Relaxed structures from a DFT study of SiHF3 adsorbed on Si/Ti-terminated Ti5Si3(0001)

They can include metastable forms and reference structures, such as a clean host or a free molecule. Learned potentials proposed many of the starting structures, and made any amorphous part.

A slab (F3HSi37Ti54, net moment 2.4 μB), relaxed in rev-vdW-DF2 with the first 48 atoms held:
95
Lattice="12.894 0 0 -6.447 11.1665 0 0 0 25" pbc="T T F"
Si 6.447 0.807 6
Si 2.525 1.458 6
Si 10.369 1.458 6
Ti 0 1.858 6
Ti 4.838 2.793 6
Ti 8.056 2.793 6
Si 0 4.529 6
Si 3.922 5.18 6
Si 8.972 5.18 6
Ti 6.447 5.58 6
Ti -1.609 6.515 6
Ti 1.609 6.515 6
Si 6.447 8.251 6
Si -2.525 8.902 6
Si 2.525 8.902 6
Ti 0 9.303 6
Ti -4.838 10.237 6
Ti 4.838 10.237 6
Ti 4.298 0 7.276
Ti 8.596 0 7.276
Ti -2.149 3.722 7.276
Ti 2.149 3.722 7.276
Ti -4.298 7.444 7.276
Ti 4.298 7.444 7.276
Ti 1.609 0.929 8.552
Ti 11.285 0.929 8.552
Ti 6.447 1.864 8.552
Si 3.922 2.264 8.552
Si 8.972 2.264 8.552
Si 0 2.915 8.552
Ti 4.838 4.651 8.552
Ti 8.056 4.651 8.552
Ti 0 5.586 8.552
Si -2.525 5.987 8.552
Si 2.525 5.987 8.552
Si 6.447 6.637 8.552
Ti -1.609 8.373 8.552
Ti 1.609 8.373 8.552
Ti 6.447 9.308 8.552
Si -3.922 9.709 8.552
Si 3.922 9.709 8.552
Si 0 10.36 8.552
Ti 4.298 0 9.829
Ti 8.596 0 9.829
Ti -2.149 3.722 9.829
Ti 2.149 3.722 9.829
Ti -4.298 7.444 9.829
Ti 4.298 7.444 9.829
Ti -1.561 6.543 11.041
Ti 1.588 6.52 11.042
Ti -0.005 9.268 11.023
Si 6.445 0.754 11.123
Si 2.55 1.473 11.085
Si 10.347 1.468 11.076
Ti 0.001 1.819 11.074
Ti 4.867 2.805 11.082
Ti 8.031 2.81 11.09
Si 0 4.49 11.139
Si 3.891 5.198 11.114
Si 9.023 5.211 11.128
Ti 6.454 5.55 11.083
Si 6.444 8.224 11.084
Si -2.555 8.921 11.149
Si 2.551 8.918 11.098
Ti -4.871 10.256 11.081
Ti 4.863 10.252 11.081
Ti 4.261 0.008 12.544
Ti 8.638 0.016 12.521
Ti 2.149 3.697 12.543
Ti 10.745 3.673 12.529
Ti 4.319 7.467 12.532
Ti 8.56 7.476 12.536
Ti 1.634 0.948 13.476
Ti 11.264 0.925 13.469
Ti 6.444 1.861 13.482
Ti 4.844 4.643 13.474
Ti 8.058 4.651 13.49
Si -2.544 5.979 13.514
Ti 1.508 8.304 13.479
Ti 6.427 9.283 13.478
Si 0.01 10.375 13.54
Ti 0.005 5.617 13.591
Si 2.55 5.984 13.606
Ti -1.611 8.373 13.64
Si 3.958 2.285 13.695
Si 8.932 2.28 13.706
Si -0.002 2.865 13.656
Si 6.44 6.594 13.693
Si -3.974 9.735 13.679
Si 3.933 9.716 13.691
H 1.411 8.707 15.26
Si 0.352 7.451 15.531
F -0.168 5.775 15.657
F -1.182 8.171 15.769
F 0.878 7.442 17.051

A slab (F3HSi37Ti54, net moment 2.8 μB), relaxed in rev-vdW-DF2 with the first 48 atoms held:
95
Lattice="12.894 0 0 -6.447 11.1665 0 0 0 25" pbc="T T F"
Si 6.447 0.807 6
Si 2.525 1.458 6
Si 10.369 1.458 6
Ti 0 1.858 6
Ti 4.838 2.793 6
Ti 8.056 2.793 6
Si 0 4.529 6
Si 3.922 5.18 6
Si 8.972 5.18 6
Ti 6.447 5.58 6
Ti -1.609 6.515 6
Ti 1.609 6.515 6
Si 6.447 8.251 6
Si -2.525 8.902 6
Si 2.525 8.902 6
Ti 0 9.303 6
Ti -4.838 10.237 6
Ti 4.838 10.237 6
Ti 4.298 0 7.276
Ti 8.596 0 7.276
Ti -2.149 3.722 7.276
Ti 2.149 3.722 7.276
Ti -4.298 7.444 7.276
Ti 4.298 7.444 7.276
Ti 1.609 0.929 8.552
Ti 11.285 0.929 8.552
Ti 6.447 1.864 8.552
Si 3.922 2.264 8.552
Si 8.972 2.264 8.552
Si 0 2.915 8.552
Ti 4.838 4.651 8.552
Ti 8.056 4.651 8.552
Ti 0 5.586 8.552
Si -2.525 5.987 8.552
Si 2.525 5.987 8.552
Si 6.447 6.637 8.552
Ti -1.609 8.373 8.552
Ti 1.609 8.373 8.552
Ti 6.447 9.308 8.552
Si -3.922 9.709 8.552
Si 3.922 9.709 8.552
Si 0 10.36 8.552
Ti 4.298 0 9.829
Ti 8.596 0 9.829
Ti -2.149 3.722 9.829
Ti 2.149 3.722 9.829
Ti -4.298 7.444 9.829
Ti 4.298 7.444 9.829
Ti 0.001 1.814 11.027
Ti 4.876 10.259 11.027
Si 6.447 0.779 11.08
Si 2.557 1.477 11.139
Ti 4.874 2.81 11.068
Ti 8.027 2.81 11.083
Si -0.002 4.469 11.13
Si 3.906 5.189 11.066
Si 8.996 5.194 11.08
Ti 6.45 5.54 11.068
Ti -1.578 6.525 11.082
Ti 1.584 6.53 11.094
Si 6.446 8.214 11.139
Si -2.554 8.919 11.111
Si 2.576 8.934 11.13
Ti 0.007 9.271 11.082
Ti -4.858 10.249 11.059
Si 10.343 1.473 11.15
Ti 4.328 0.012 12.537
Ti 8.558 0.038 12.536
Ti 10.693 3.736 12.536
Ti 2.2 3.759 12.521
Ti 4.291 7.381 12.521
Ti 8.601 7.412 12.537
Ti 6.445 1.836 13.474
Si -0.003 2.943 13.483
Ti 4.827 4.658 13.46
Ti 8.08 4.668 13.474
Ti 0.002 5.584 13.491
Ti -1.598 8.367 13.475
Ti 1.612 8.373 13.491
Si 3.896 9.697 13.483
Ti 1.576 0.901 13.583
Ti 11.31 0.915 13.638
Si 3.964 2.286 13.642
Si 6.449 6.591 13.642
Ti 6.455 9.351 13.584
Si -3.903 9.698 13.603
Si 8.934 2.287 13.691
Si -2.485 6.009 13.701
Si 2.485 6.009 13.728
Si 0 10.314 13.701
F 1.415 1.253 15.602
F 6.069 9.315 15.601
Si -6.149 10.995 15.635
F 11.718 0.679 15.809
H -5.679 10.723 17.011
